Relaxed crystal structures

Li2GeN2 (P-3m1), relaxed in HSE06:
{"group": "P-3m1", "cell": {"a": 3.016, "c": 5.348}, "sites": [["Li", "2d", "1/3", "2/3", 0.366], ["Ge", "1a", 0, 0, 0], ["N", "2d", "1/3", "2/3", 0.7949]]}

Li2SnN2 (P-3m1), relaxed in HSE06:
{"group": "P-3m1", "cell": {"a": 3.241, "c": 5.42}, "sites": [["Li", "2d", "1/3", "2/3", 0.3797], ["Sn", "1a", 0, 0, 0], ["N", "2d", "1/3", "2/3", 0.7754]]}

Li2SiN2 (P-3m1), relaxed in HSE06:
{"group": "P-3m1", "cell": {"a": 2.858, "c": 5.479}, "sites": [["Li", "2d", "1/3", "2/3", 0.3529], ["Si", "1a", 0, 0, 0], ["N", "2d", "1/3", "2/3", 0.8146]]}

Li2MoN2 (P-3m1), relaxed in HSE06:
{"group": "P-3m1", "cell": {"a": 2.999, "c": 5.589}, "sites": [["Li", "2d", "1/3", "2/3", 0.3674], ["Mo", "1a", 0, 0, 0], ["N", "2d", "1/3", "2/3", 0.7758]]}

Li4Si (P-3m1), relaxed in HSE06:
{"group": "P-3m1", "cell": {"a": 4.272, "c": 5.97}, "sites": [["Li", "2d", "1/3", "2/3", 0.1235], ["Si", "1a", 0, 0, 0], ["Li", "2d", "1/3", "2/3", 0.7146]]}

Li5Si (P6/mmm), relaxed in HSE06:
{"group": "P6/mmm", "cell": {"a": 4.43, "c": 5.446}, "sites": [["Li", "1a", 0, 0, 0], ["Li", "4h", "1/3", "2/3", 0.2862], ["Si", "1b", 0, 0, 0.5]]}
